Relaxed structures from a DFT study of the I2 stacking fault on (0001) in a random wurtzite Ga0.75In0.25N alloy

They can include metastable forms and reference structures, such as a clean host or a free molecule. Learned potentials proposed many of the starting structures, and made any amorphous part.

The alloy (54 Ga, 18 In and 72 N atoms), relaxed in r2SCAN:
144
Lattice="9.8202 -5.6697 0 0 11.3394 0 0 1.8899 15.9591" pbc="T T T"
Ga 6.598 -1.918 0.303
Ga 8.17 0.895 0.305
Ga 4.904 0.958 0.344
Ga 3.241 3.785 0.324
In 6.504 3.761 0.323
In 9.803 3.757 0.309
Ga 1.609 6.587 0.313
In 4.878 6.656 0.331
Ga 3.279 9.423 0.347
Ga 8.197 -4.678 0.362
Ga 1.701 1.02 0.367
Ga 0.043 3.797 0.373
N 6.584 -2.095 2.229
N 1.689 1.077 2.312
N 4.906 1.107 2.316
N 8.159 1.088 2.278
N 0.155 3.741 2.346
N 3.308 3.845 2.312
N 1.621 6.617 2.302
N 8.19 6.582 2.343
N 3.245 9.255 2.262
N 9.666 3.742 2.428
N 6.519 3.861 2.448
N 4.905 6.59 2.474
In 4.921 -0.979 2.929
Ga 0.015 1.856 2.938
In 8.19 -0.943 2.966
Ga 3.261 1.998 2.98
Ga 6.542 1.996 2.963
Ga 4.901 4.739 3.047
Ga 1.704 4.766 2.966
Ga 3.261 7.499 3.029
Ga 6.564 7.48 3.028
Ga 0.005 7.576 2.976
In 1.627 10.398 3.013
Ga 8.143 4.736 3.066
N 9.788 -3.985 4.9
N 6.524 2.061 4.889
N 1.756 4.854 4.942
N 0.148 7.655 4.929
N 3.124 1.982 4.957
N 4.92 4.748 5.004
N 8.184 4.706 5.04
N 6.55 7.49 5.004
N 3.309 7.565 4.998
N 4.886 -1.109 5.06
N 8.025 -1.008 5.095
N 1.679 10.369 5.15
Ga 1.6 0.908 5.635
In 4.894 0.937 5.635
In 0.05 3.706 5.571
Ga 3.304 3.84 5.608
Ga 4.898 6.602 5.644
Ga 1.69 6.703 5.628
Ga 6.479 -2.011 5.693
In 8.205 1.041 5.663
Ga 6.529 3.834 5.657
Ga 8.16 6.558 5.652
Ga 3.277 9.394 5.715
Ga 0.015 9.48 5.681
N 3.397 3.831 7.548
N 6.431 -2.041 7.647
N 1.542 0.849 7.592
N 6.521 3.777 7.641
N 4.861 6.592 7.625
N 8.124 6.567 7.637
N 1.628 6.832 7.592
N 0.02 3.619 7.683
N 9.795 3.83 7.664
N 3.295 9.452 7.68
N 5.105 0.827 7.758
N 8.225 1.136 7.78
Ga 9.779 -3.887 8.25
Ga 4.933 -1.021 8.348
In 8.142 -0.931 8.295
In 3.302 1.839 8.297
Ga 4.929 4.742 8.29
Ga 8.133 4.7 8.277
In 1.66 4.817 8.289
Ga 6.482 7.465 8.282
Ga 3.293 7.595 8.314
Ga 1.647 10.352 8.263
Ga 6.572 1.939 8.392
Ga 0.025 7.679 8.354
N 0.01 1.845 10.175
N 8.007 4.629 10.246
N 6.386 7.435 10.244
N 1.787 10.308 10.231
N 5.001 -1.003 10.326
N 4.837 4.704 10.283
N 3.283 7.567 10.303
N 0.011 7.664 10.326
N 8.218 -0.77 10.423
N 3.427 1.786 10.424
N 6.538 1.901 10.366
N 1.623 4.938 10.413
In 8.111 -2.839 10.919
Ga 3.364 -0.095 10.933
In 9.805 5.549 10.948
Ga 6.459 5.61 10.948
Ga 6.561 0.033 11
Ga 8.151 2.816 10.975
In 1.685 2.883 10.964
Ga 4.94 2.86 10.988
Ga 3.287 5.727 10.991
Ga 0.002 5.824 11.017
Ga 1.678 8.491 10.957
Ga 4.892 8.477 10.968
N 3.304 -0.169 12.865
N 4.921 2.985 12.943
N 6.502 5.655 12.948
N 1.628 8.503 12.939
N 8.084 -2.921 13.03
N 6.683 -0.064 12.962
N 8.151 2.821 12.956
N 3.264 5.723 12.96
N 0.019 5.861 12.973
N 4.907 8.487 12.964
N 1.765 2.932 13.074
N 9.674 5.564 13.098
Ga 6.539 -1.915 13.617
In 4.938 0.959 13.649
Ga 9.789 3.684 13.626
Ga 6.56 3.79 13.601
Ga 4.885 6.614 13.58
Ga 8.094 6.591 13.626
Ga 1.66 6.661 13.637
Ga 3.249 9.39 13.586
In 9.784 -1.818 13.694
In 1.655 0.908 13.661
Ga 8.204 0.975 13.654
Ga 3.333 3.881 13.662
N 4.761 6.571 15.513
N 3.115 9.518 15.541
N 6.649 -1.83 15.566
N 6.552 3.626 15.563
N 9.793 3.611 15.579
N 3.311 3.815 15.641
N 1.637 6.608 15.627
N 8.153 6.77 15.552
N 8.216 0.916 15.657
N 4.929 0.933 15.807
N 1.767 1.049 15.787
N 0.03 3.808 15.825

The alloy (54 Ga, 18 In and 72 N atoms), relaxed in r2SCAN:
144
Lattice="9.8202 -5.6697 0 0 11.3394 0 1.6367 -0.945 15.9653" pbc="T T T"
Ga 6.597 -1.923 0.298
Ga 8.167 0.897 0.301
Ga 4.898 0.955 0.341
Ga 3.238 3.787 0.32
In 6.504 3.767 0.32
In 9.807 3.763 0.312
Ga 1.612 6.591 0.309
In 4.878 6.659 0.329
Ga 3.284 9.425 0.348
Ga 8.2 -4.68 0.357
Ga 1.702 1.019 0.369
Ga 0.044 3.792 0.364
N 6.58 -2.098 2.223
N 9.978 -1.931 2.334
N 1.689 1.077 2.312
N 4.901 1.106 2.314
N 8.156 1.089 2.274
N 3.309 3.847 2.308
N 1.624 6.618 2.298
N 8.193 6.581 2.336
N 3.247 9.257 2.265
N 9.668 3.742 2.433
N 6.521 3.86 2.446
N 4.907 6.592 2.471
Ga 9.836 -3.811 2.935
In 4.924 -0.976 2.932
In 8.193 -0.946 2.948
In 1.628 -0.939 3.018
Ga 9.824 1.901 2.974
Ga 3.259 2.001 2.98
Ga 6.538 1.994 2.961
Ga 4.903 4.741 3.041
Ga 1.703 4.766 2.959
Ga 3.263 7.497 3.032
Ga 6.569 7.478 3.024
Ga 8.143 4.738 3.064
N 9.787 -3.974 4.893
N 9.96 1.969 4.929
N 6.516 2.055 4.89
N 1.752 4.855 4.931
N 3.117 1.993 4.958
N 8.184 4.708 5.038
N 4.926 4.754 4.996
N 6.565 7.487 4.998
N 3.313 7.557 5.007
N 4.888 -1.104 5.063
N 8.026 -1.018 5.069
N 1.673 -0.966 5.159
In 9.868 -1.955 5.577
Ga 1.589 0.922 5.634
In 4.877 0.943 5.646
Ga 6.529 3.832 5.65
Ga 3.304 3.86 5.6
Ga 4.923 6.604 5.646
Ga 1.688 6.693 5.633
Ga 6.488 -2.013 5.681
In 8.19 1.017 5.658
Ga 9.825 3.794 5.668
Ga 8.177 6.561 5.66
Ga 3.276 9.391 5.707
N 3.405 3.885 7.533
N 6.436 -2.042 7.624
N 1.516 0.874 7.591
N 6.524 3.771 7.632
N 9.778 3.787 7.646
N 4.925 6.604 7.629
N 1.624 6.815 7.606
N 9.837 -2.023 7.685
N 3.285 -1.897 7.67
N 8.17 6.568 7.652
N 5.038 0.845 7.78
N 8.173 1.085 7.775
Ga 1.619 10.354 8.202
Ga 9.789 -3.833 8.305
Ga 4.932 -1.03 8.312
In 3.25 1.911 8.292
Ga 9.797 1.958 8.334
Ga 8.141 4.685 8.268
In 1.663 4.807 8.337
Ga 4.955 4.756 8.293
Ga 6.553 7.483 8.303
Ga 3.324 7.572 8.274
In 8.124 -0.967 8.363
Ga 6.538 1.933 8.384
N 1.662 10.378 10.137
N 8.025 4.61 10.235
N 3.43 7.467 10.234
N 9.85 -3.625 10.264
N 5.083 -1.062 10.272
N 9.666 1.813 10.297
N 4.909 4.737 10.295
N 6.64 7.5 10.289
N 6.472 1.889 10.352
N 3.241 2.102 10.413
N 8.17 -0.954 10.51
N 1.626 4.829 10.472
In 3.363 0.033 10.924
In 9.758 5.672 10.89
Ga 5.016 8.419 10.895
Ga 8.215 -2.842 10.991
Ga 6.553 0.021 10.999
Ga 8.101 2.792 10.973
Ga 4.901 2.902 11.002
Ga 1.612 2.958 11.021
Ga 6.526 5.644 10.955
Ga 3.318 5.662 10.992
In 1.648 8.418 10.952
Ga 9.775 0.001 11.052
N 4.954 8.346 12.835
N 8.341 -2.93 12.951
N 9.78 -0.004 13.016
N 3.414 0.086 13.04
N 6.538 0.145 12.954
N 8.136 2.826 12.968
N 4.886 2.893 12.97
N 1.642 3.004 12.977
N 9.728 5.578 13.007
N 3.269 5.676 12.965
N 6.544 5.654 12.956
N 1.503 8.408 13.101
In 6.597 -1.887 13.638
Ga 8.179 0.958 13.619
Ga 3.284 3.826 13.641
Ga 6.512 3.783 13.584
Ga 9.737 3.756 13.626
Ga 1.607 6.529 13.644
Ga 4.895 6.566 13.585
Ga 8.184 6.572 13.616
Ga 9.84 -1.867 13.666
In 1.613 0.994 13.687
Ga 4.961 1.047 13.667
In 3.31 9.412 13.664
N 6.395 3.739 15.517
N 4.756 6.691 15.541
N 8.29 -4.672 15.565
N 8.179 0.794 15.578
N 4.942 0.981 15.645
N 3.269 3.775 15.63
N 9.793 3.935 15.552
N 1.611 6.453 15.595
N 9.85 -1.921 15.665
N 6.569 -1.905 15.8
N 3.41 -1.785 15.789
N 1.671 0.968 15.819

The alloy (54 Ga, 18 In and 72 N atoms), relaxed in r2SCAN:
144
Lattice="9.8202 -5.6697 0 0 11.3394 0 -1.6367 -0.945 15.9678" pbc="T T T"
Ga 3.281 -1.914 0.345
Ga 6.604 -1.92 0.299
Ga 8.163 0.893 0.3
Ga 4.899 0.953 0.341
Ga 3.234 3.781 0.319
In 6.502 3.765 0.321
Ga 1.606 6.592 0.308
In 4.881 6.661 0.325
In -0.015 9.435 0.313
Ga 8.202 -4.676 0.36
Ga 1.701 1.015 0.363
Ga 0.039 3.79 0.363
N 6.586 -2.093 2.223
N 8.193 -4.755 2.341
N 3.244 -2.082 2.259
N 1.686 1.077 2.304
N 4.903 1.108 2.312
N 8.157 1.089 2.274
N 0.153 3.738 2.332
N 3.309 3.844 2.307
N 1.624 6.619 2.296
N 6.522 3.861 2.449
N -0.15 9.413 2.435
N 4.909 6.593 2.468
In 4.922 -0.976 2.921
Ga 0.018 1.861 2.937
Ga 6.567 -3.855 3.025
In 1.631 -0.935 3.017
In 8.194 -0.941 2.959
Ga 3.255 1.997 2.976
Ga 6.54 1.995 2.963
Ga 4.902 4.742 3.042
Ga 1.702 4.764 2.952
Ga 3.265 7.499 3.027
Ga 0.006 7.571 2.974
Ga 8.145 4.739 3.067
N -0.027 1.7 4.896
N 6.519 2.058 4.893
N 1.753 4.849 4.92
N 0.152 7.639 4.93
N 6.558 -3.836 5.001
N 4.879 -1.099 5.048
N 3.107 1.983 4.951
N 8.192 4.713 5.044
N 4.921 4.753 5.002
N 3.319 7.561 4.999
N 8.026 -1.001 5.081
N 1.684 -0.959 5.154
Ga 8.173 -4.762 5.647
In 4.87 0.945 5.633
In 0.048 3.721 5.579
Ga 3.295 3.841 5.591
Ga 6.532 3.836 5.648
Ga 4.919 6.608 5.648
Ga 1.704 6.681 5.623
Ga 6.475 -1.987 5.68
Ga 3.279 -1.948 5.709
Ga 1.586 0.917 5.656
In 8.2 1.037 5.674
Ga 0.029 9.467 5.664
N 3.385 3.833 7.52
N 8.153 -4.737 7.629
N 6.409 -1.985 7.623
N 1.5 0.858 7.627
N 6.536 3.782 7.636
N 4.921 6.6 7.643
N 1.665 6.782 7.587
N 0.006 9.459 7.636
N 3.29 -1.905 7.673
N 0.008 3.658 7.686
N 5.03 0.847 7.755
N 8.204 1.131 7.801
Ga 8.186 4.709 8.207
Ga 6.538 -3.8 8.272
Ga 1.651 -0.999 8.259
In 8.12 -0.932 8.343
Ga -0.055 1.849 8.31
In 3.246 1.871 8.339
Ga 4.922 4.725 8.256
Ga 0.057 7.629 8.319
Ga 3.328 7.57 8.3
Ga 4.894 -1 8.352
Ga 6.521 1.932 8.366
In 1.671 4.784 8.353
N 8.202 4.697 10.137
N 6.59 -3.622 10.234
N 1.807 -1.055 10.232
N 4.74 4.616 10.232
N 4.904 -0.963 10.342
N 6.359 1.824 10.32
N -0.023 2.066 10.271
N 0.166 7.477 10.271
N 3.372 7.505 10.287
N 8.163 -0.853 10.48
N 3.181 1.874 10.474
N 1.632 4.74 10.494
Ga 4.955 -2.829 10.945
In 0.089 0.028 10.896
In 6.485 5.68 10.88
Ga 1.75 8.431 10.897
Ga 8.185 -2.734 10.983
Ga 3.296 -0.016 10.981
Ga 6.482 -0.009 11.019
In 8.178 2.742 10.957
Ga 4.813 2.805 11.01
Ga 1.593 2.869 11.042
Ga 0.013 5.672 11.04
Ga 3.268 5.662 11.007
N 1.688 8.346 12.838
N 5.078 -2.924 12.915
N 8.205 -2.683 12.948
N 3.28 0.111 12.943
N 6.494 -0.013 12.991
N 0.147 0.079 13.016
N 4.857 2.831 12.995
N 1.595 2.871 13.001
N 6.459 5.58 12.999
N -0.024 5.681 13.003
N 3.281 5.663 12.994
N 8.041 2.738 13.107
In 3.336 -1.907 13.647
Ga 6.578 -1.875 13.64
Ga 4.903 0.95 13.617
Ga 3.227 3.78 13.597
Ga 6.46 3.762 13.635
Ga 1.616 6.568 13.594
Ga 4.924 6.582 13.618
In 8.17 -4.684 13.681
Ga 8.134 0.861 13.651
Ga 1.696 1.022 13.664
Ga 0.002 3.822 13.656
In 0.035 9.407 13.655
N 3.116 3.738 15.528
N 1.48 6.69 15.548
N 5.022 -4.665 15.566
N 6.58 -1.922 15.648
N 4.904 0.793 15.577
N 8.147 0.785 15.6
N 1.67 0.972 15.642
N -0.011 3.773 15.639
N 6.517 3.94 15.561
N 3.298 -1.91 15.806
N 0.134 -1.786 15.781
N -1.601 0.967 15.814

The alloy (54 Ga, 18 In and 72 N atoms), relaxed in r2SCAN:
144
Lattice="9.8202 -5.6697 0 0 11.3394 0 1.6367 0.945 15.9658" pbc="T T T"
Ga 6.606 -1.917 0.304
Ga 4.892 0.947 0.343
Ga 8.172 0.906 0.291
Ga 3.226 3.766 0.316
In 6.496 3.767 0.319
In 9.814 3.775 0.328
Ga 1.606 6.591 0.311
In 4.877 6.653 0.317
Ga 3.277 9.421 0.327
Ga 8.206 -4.666 0.369
Ga 1.699 1.009 0.361
Ga 0.043 3.793 0.362
N 6.584 -2.092 2.226
N 3.238 9.258 2.246
N 9.976 -1.933 2.333
N 1.688 1.073 2.306
N 4.9 1.108 2.314
N 8.162 1.093 2.266
N 3.308 3.838 2.303
N 1.622 6.616 2.296
N 8.195 6.59 2.347
N 9.673 3.748 2.443
N 6.522 3.864 2.445
N 4.906 6.592 2.461
Ga 9.839 -3.81 2.943
In 4.917 -0.978 2.917
In 8.194 -0.94 2.949
Ga 9.827 1.905 2.974
Ga 3.257 1.996 2.983
Ga 6.541 1.997 2.954
Ga 4.901 4.741 3.036
Ga 1.704 4.762 2.952
Ga 3.262 7.5 3.019
Ga 6.564 7.484 3.025
In 1.633 10.403 3.029
Ga 8.144 4.743 3.066
N 9.79 -3.973 4.905
N 9.969 1.973 4.927
N 6.525 2.059 4.883
N 1.758 4.848 4.919
N 4.876 -1.1 5.047
N 3.118 1.987 4.963
N 8.189 4.715 5.042
N 4.924 4.754 4.992
N 6.551 7.497 5.001
N 3.309 7.564 4.99
N 8.021 -1.013 5.07
N 1.675 10.379 5.166
In 9.869 -1.947 5.57
In 4.889 0.943 5.636
Ga 6.532 3.836 5.643
Ga 3.306 3.853 5.598
Ga 4.904 6.607 5.64
Ga 1.696 6.682 5.618
Ga 6.471 -1.996 5.678
Ga 1.592 0.922 5.655
In 8.201 1.025 5.654
Ga 9.834 3.797 5.674
Ga 8.162 6.573 5.658
Ga 3.276 9.392 5.71
N 3.417 3.866 7.531
N 6.398 -2.004 7.624
N 1.523 0.874 7.626
N 6.54 3.779 7.624
N 4.877 6.603 7.622
N 1.642 6.773 7.578
N 9.835 -2.016 7.676
N 9.798 3.785 7.656
N 8.125 6.594 7.651
N 3.284 9.442 7.673
N 5.087 0.85 7.765
N 8.219 1.091 7.769
Ga 1.633 10.346 8.236
Ga 9.76 -3.828 8.282
In 8.114 -0.965 8.337
In 3.302 1.893 8.292
Ga 9.859 1.934 8.322
Ga 8.156 4.703 8.251
Ga 4.962 4.753 8.283
Ga 6.471 7.521 8.279
Ga 3.282 7.573 8.296
Ga 4.899 -0.997 8.354
Ga 6.592 1.94 8.372
In 1.679 4.774 8.352
N 9.781 -3.627 10.219
N 8.07 4.645 10.198
N 6.357 7.638 10.234
N 1.759 10.305 10.178
N 4.902 -0.928 10.345
N 9.868 1.702 10.271
N 6.601 1.895 10.336
N 4.929 4.746 10.277
N 3.245 7.51 10.276
N 3.435 2.005 10.413
N 8.119 -0.951 10.478
N 1.67 4.698 10.496
In 1.655 0.962 10.911
Ga 4.856 6.607 10.932
In 8.094 6.639 10.946
Ga 3.303 9.382 10.908
Ga 6.483 -1.902 10.991
Ga 9.786 -1.836 11.004
Ga 8.212 0.933 10.972
Ga 4.984 0.974 10.95
In 9.827 3.719 10.976
Ga 3.354 3.834 11.028
Ga 6.517 3.759 10.952
Ga 1.666 6.575 11.013
N 8.338 1.035 12.929
N 4.959 1.09 12.894
N 6.596 3.791 12.939
N 4.895 6.587 12.917
N 3.244 9.286 12.876
N 6.5 -2.046 12.954
N 9.684 -1.809 12.956
N 1.492 0.887 13.015
N 3.418 3.872 12.982
N 1.663 6.586 12.987
N 9.831 3.789 13.133
N 8.13 6.6 13.089
Ga 8.165 -2.854 13.626
In 3.3 -0.036 13.611
In 6.618 -0.013 13.647
Ga 9.853 0.029 13.638
Ga 8.198 2.841 13.63
Ga 4.978 2.894 13.626
Ga 6.49 5.65 13.587
Ga 3.303 5.698 13.643
Ga 1.632 8.441 13.63
Ga 4.862 8.428 13.573
In 1.633 2.896 13.67
Ga 9.748 5.679 13.671
N 6.373 5.614 15.518
N 4.747 8.566 15.532
N 8.294 -2.774 15.573
N 9.858 -0.023 15.649
N 8.167 2.68 15.586
N 4.937 2.848 15.616
N 3.266 5.666 15.631
N 9.795 5.836 15.591
N 1.617 8.366 15.584
N 3.407 0.103 15.748
N 6.573 -0.023 15.809
N 1.677 2.862 15.808

The alloy (54 Ga, 18 In and 72 N atoms), relaxed in r2SCAN:
144
Lattice="9.8202 -5.6697 0 0 11.3394 0 -1.6367 0.945 15.9669" pbc="T T T"
Ga 8.203 -4.682 0.338
Ga 6.61 -1.934 0.294
Ga 8.168 0.891 0.295
Ga 4.899 0.951 0.34
Ga 3.237 3.789 0.322
In 6.502 3.76 0.305
In 9.785 3.771 0.327
Ga 1.599 6.6 0.304
In 4.888 6.657 0.334
Ga 1.698 1.025 0.382
Ga 0.048 3.789 0.361
Ga 3.276 9.427 0.351
N 6.586 -2.105 2.218
N 1.685 1.082 2.321
N 4.903 1.109 2.312
N 8.158 1.087 2.267
N 0.157 3.735 2.331
N 3.31 3.847 2.307
N 1.616 6.62 2.293
N 8.192 6.581 2.328
N 3.24 9.261 2.267
N 6.523 3.864 2.435
N -0.158 9.415 2.442
N 4.908 6.594 2.473
In 4.925 -0.978 2.916
In 8.193 -0.947 2.943
Ga 0.012 1.858 2.942
In 1.625 -0.935 3.022
Ga 3.26 2.002 2.982
Ga 6.542 1.997 2.951
Ga 4.904 4.741 3.037
Ga 1.703 4.765 2.951
Ga 3.26 7.5 3.024
Ga 6.568 7.479 3.027
Ga 0.002 7.572 2.975
Ga 8.14 4.742 3.07
N -0.034 1.695 4.905
N 6.526 2.061 4.879
N 1.758 4.848 4.92
N 0.146 7.642 4.928
N 4.877 -1.1 5.047
N 3.12 1.988 4.961
N 8.187 4.716 5.048
N 4.927 4.755 4.993
N 6.553 7.497 5.004
N 3.309 7.563 4.994
N 8.022 -1.016 5.063
N 1.672 -0.96 5.163
In 4.891 0.944 5.631
In 0.048 3.722 5.568
Ga 6.529 3.833 5.645
Ga 3.308 3.851 5.597
Ga 4.904 6.606 5.642
Ga 1.694 6.683 5.617
Ga 6.473 -1.994 5.679
Ga 1.594 0.922 5.652
In 8.197 1.019 5.651
Ga 8.162 6.574 5.666
Ga 3.273 9.394 5.706
Ga 0.015 9.465 5.677
N 3.424 3.86 7.529
N 6.402 -1.996 7.624
N 1.533 0.875 7.624
N 6.533 3.772 7.623
N 4.874 6.604 7.627
N 1.641 6.776 7.576
N 3.279 -1.893 7.671
N 0.021 3.651 7.673
N 8.126 6.598 7.662
N -0.02 9.451 7.664
N 5.092 0.851 7.756
N 8.211 1.078 7.765
Ga 8.148 4.696 8.237
Ga 1.635 10.353 8.246
Ga 4.895 -0.992 8.343
Ga -0.044 1.842 8.283
In 3.315 1.89 8.299
In 1.687 4.775 8.338
Ga 4.96 4.753 8.291
Ga 6.462 7.533 8.279
Ga 0.028 7.587 8.317
Ga 3.277 7.581 8.297
In 8.126 -0.974 8.354
Ga 6.593 1.934 8.378
N -0.008 2.038 10.223
N 8.05 4.634 10.177
N 6.34 7.666 10.238
N 1.754 10.325 10.201
N 4.887 -0.921 10.321
N 6.61 1.886 10.346
N 4.923 4.751 10.292
N 0.023 7.335 10.264
N 3.235 7.527 10.277
N 3.479 1.999 10.416
N 8.156 -0.985 10.501
N 1.7 4.707 10.471
In 1.694 0.989 10.944
Ga 4.846 6.619 10.93
In 8.089 6.641 10.871
In -0.013 9.365 10.914
Ga 3.299 9.393 10.926
Ga 6.469 -1.862 10.985
Ga 5.008 0.95 10.973
Ga 8.195 0.898 11.004
Ga 0.033 3.825 11.018
Ga 3.35 3.819 11.039
Ga 6.508 3.756 10.961
Ga 1.657 6.582 10.999
N 6.39 -1.812 12.935
N 5.071 1.007 12.933
N 4.857 6.603 12.916
N 3.227 9.307 12.908
N 8.208 0.91 12.983
N 3.342 3.799 13.004
N 6.551 3.78 12.961
N 0.128 3.86 12.979
N 1.632 6.606 12.965
N 8.034 6.567 12.981
N -0.034 9.301 13.044
N 1.659 1.106 13.056
Ga 6.584 0.014 13.639
Ga 4.948 2.83 13.604
Ga 8.143 2.766 13.622
Ga 0.029 5.699 13.64
Ga 3.245 5.672 13.581
Ga 6.456 5.665 13.575
Ga 1.607 8.443 13.617
Ga 4.882 8.465 13.575
In 8.16 -2.772 13.662
In 3.35 -0.021 13.668
Ga 1.702 2.929 13.675
In -0.017 11.33 13.695
N 5.019 -2.79 15.534
N 3.12 5.632 15.515
N 6.509 5.824 15.514
N 6.588 -0.038 15.648
N 4.909 2.674 15.567
N 8.14 2.694 15.579
N -0.005 5.671 15.631
N 1.491 8.574 15.568
N 1.665 2.871 15.653
N 3.304 -0.026 15.827
N 0.116 0.109 15.819
N -1.599 2.858 15.802

The alloy (54 Ga, 18 In and 72 N atoms), relaxed in r2SCAN:
144
Lattice="9.8202 -5.6697 0 0 11.3394 0 0 -1.8899 15.9698" pbc="T T T"
Ga 3.272 -1.908 0.334
Ga 6.598 -1.928 0.292
Ga 4.91 0.948 0.338
Ga 8.179 0.909 0.298
Ga 3.24 3.772 0.314
In 6.51 3.765 0.307
In 9.801 3.787 0.306
Ga 1.599 6.608 0.314
In 4.865 6.648 0.328
Ga 8.189 -4.679 0.359
Ga 1.704 1.016 0.375
Ga 0.045 3.795 0.381
N 6.579 -2.101 2.217
N 8.186 -4.759 2.34
N 3.236 -2.077 2.252
N 1.691 1.072 2.315
N 4.908 1.105 2.309
N 8.165 1.094 2.27
N 0.156 3.736 2.347
N 3.312 3.84 2.302
N 1.618 6.623 2.299
N 9.667 3.75 2.426
N 6.524 3.865 2.436
N 4.9 6.591 2.469
In 4.919 -0.979 2.918
In 8.187 -0.942 2.941
Ga 0.014 1.855 2.937
Ga 6.56 -3.86 3.025
In 1.627 -0.939 3.03
Ga 3.263 1.996 2.978
Ga 6.544 1.999 2.95
Ga 4.903 4.739 3.037
Ga 1.706 4.765 2.952
Ga 3.259 7.503 3.023
Ga 0.005 7.58 2.975
Ga 8.142 4.74 3.069
N 9.787 -3.98 4.899
N 6.525 2.061 4.877
N 1.759 4.849 4.922
N 0.148 7.646 4.93
N 6.55 -3.844 5.002
N 4.878 -1.1 5.048
N 3.12 1.986 4.954
N 8.188 4.714 5.047
N 4.926 4.755 4.993
N 3.31 7.566 4.994
N 8.022 -1.015 5.063
N 1.674 -0.963 5.168
Ga 1.595 0.924 5.647
In 4.89 0.945 5.631
In 8.196 1.022 5.647
In 0.048 3.717 5.561
Ga 3.307 3.847 5.594
Ga 6.529 3.833 5.645
Ga 4.903 6.607 5.645
Ga 1.697 6.684 5.62
Ga 8.162 -4.765 5.661
Ga 6.476 -1.997 5.677
Ga 3.278 -1.947 5.712
Ga 0.013 9.467 5.682
N 3.418 3.85 7.524
N 6.413 -2.004 7.621
N 1.534 0.877 7.613
N 6.53 3.77 7.624
N 4.873 6.606 7.633
N 1.645 6.776 7.583
N 8.126 -4.74 7.656
N 3.289 -1.893 7.677
N 0.019 3.635 7.667
N 9.795 3.786 7.668
N 5.091 0.85 7.754
N 8.21 1.084 7.761
Ga 1.639 -0.978 8.231
Ga 8.136 4.708 8.238
Ga 6.468 -3.812 8.288
Ga 9.778 -3.842 8.292
Ga 4.917 -0.993 8.34
In 8.136 -0.97 8.34
In 3.311 1.882 8.307
Ga 4.949 4.748 8.281
In 1.679 4.763 8.328
Ga 0.028 7.59 8.313
Ga 3.28 7.585 8.312
Ga 6.587 1.931 8.382
N 6.343 -3.682 10.25
N 1.762 -1.001 10.174
N 0.001 2.003 10.237
N 8.022 4.66 10.178
N 4.948 -0.924 10.317
N 4.894 4.739 10.273
N 0.025 7.349 10.262
N 3.238 7.544 10.309
N 6.597 1.881 10.355
N 3.474 1.985 10.423
N 8.186 -0.967 10.478
N 1.673 4.682 10.46
In 8.087 -4.688 10.929
Ga 3.33 -1.887 10.897
In 9.801 3.723 10.864
Ga 6.481 3.759 10.941
Ga 4.845 6.596 10.932
Ga 6.535 -1.871 10.989
Ga 4.998 0.935 10.995
Ga 8.199 0.913 11.004
In 1.706 0.967 10.993
Ga 0.014 3.789 11.027
Ga 3.323 3.81 11.03
Ga 1.649 6.559 10.977
N 3.292 -1.724 12.847
N 6.674 -1.828 12.945
N 6.493 3.774 12.925
N 1.613 6.477 12.929
N 4.857 6.474 12.912
N 4.98 0.941 12.975
N 8.201 0.952 12.995
N 0.022 3.727 13.004
N 9.673 3.745 12.975
N 3.277 3.766 12.991
N 8.025 -4.63 13.058
N 1.759 1.028 13.122
In 4.941 -2.845 13.64
Ga 9.804 -0.059 13.603
Ga 6.59 -0.001 13.609
Ga 4.884 2.816 13.576
Ga 8.099 2.841 13.583
Ga 3.23 5.614 13.598
Ga 6.499 5.631 13.606
In 1.648 8.5 13.619
In 9.785 -5.623 13.729
Ga 8.204 -2.797 13.677
Ga 3.354 0.058 13.653
Ga 1.668 2.876 13.689
N 4.758 2.782 15.511
N 8.149 3.002 15.52
N 6.636 -5.628 15.561
N 6.553 -0.153 15.573
N 9.791 -0.129 15.566
N 3.314 0.01 15.637
N 3.113 5.746 15.552
N 8.221 -2.856 15.679
N 1.633 2.845 15.668
N 4.931 -2.856 15.803
N 1.766 -2.719 15.754
N 0.032 0.022 15.854
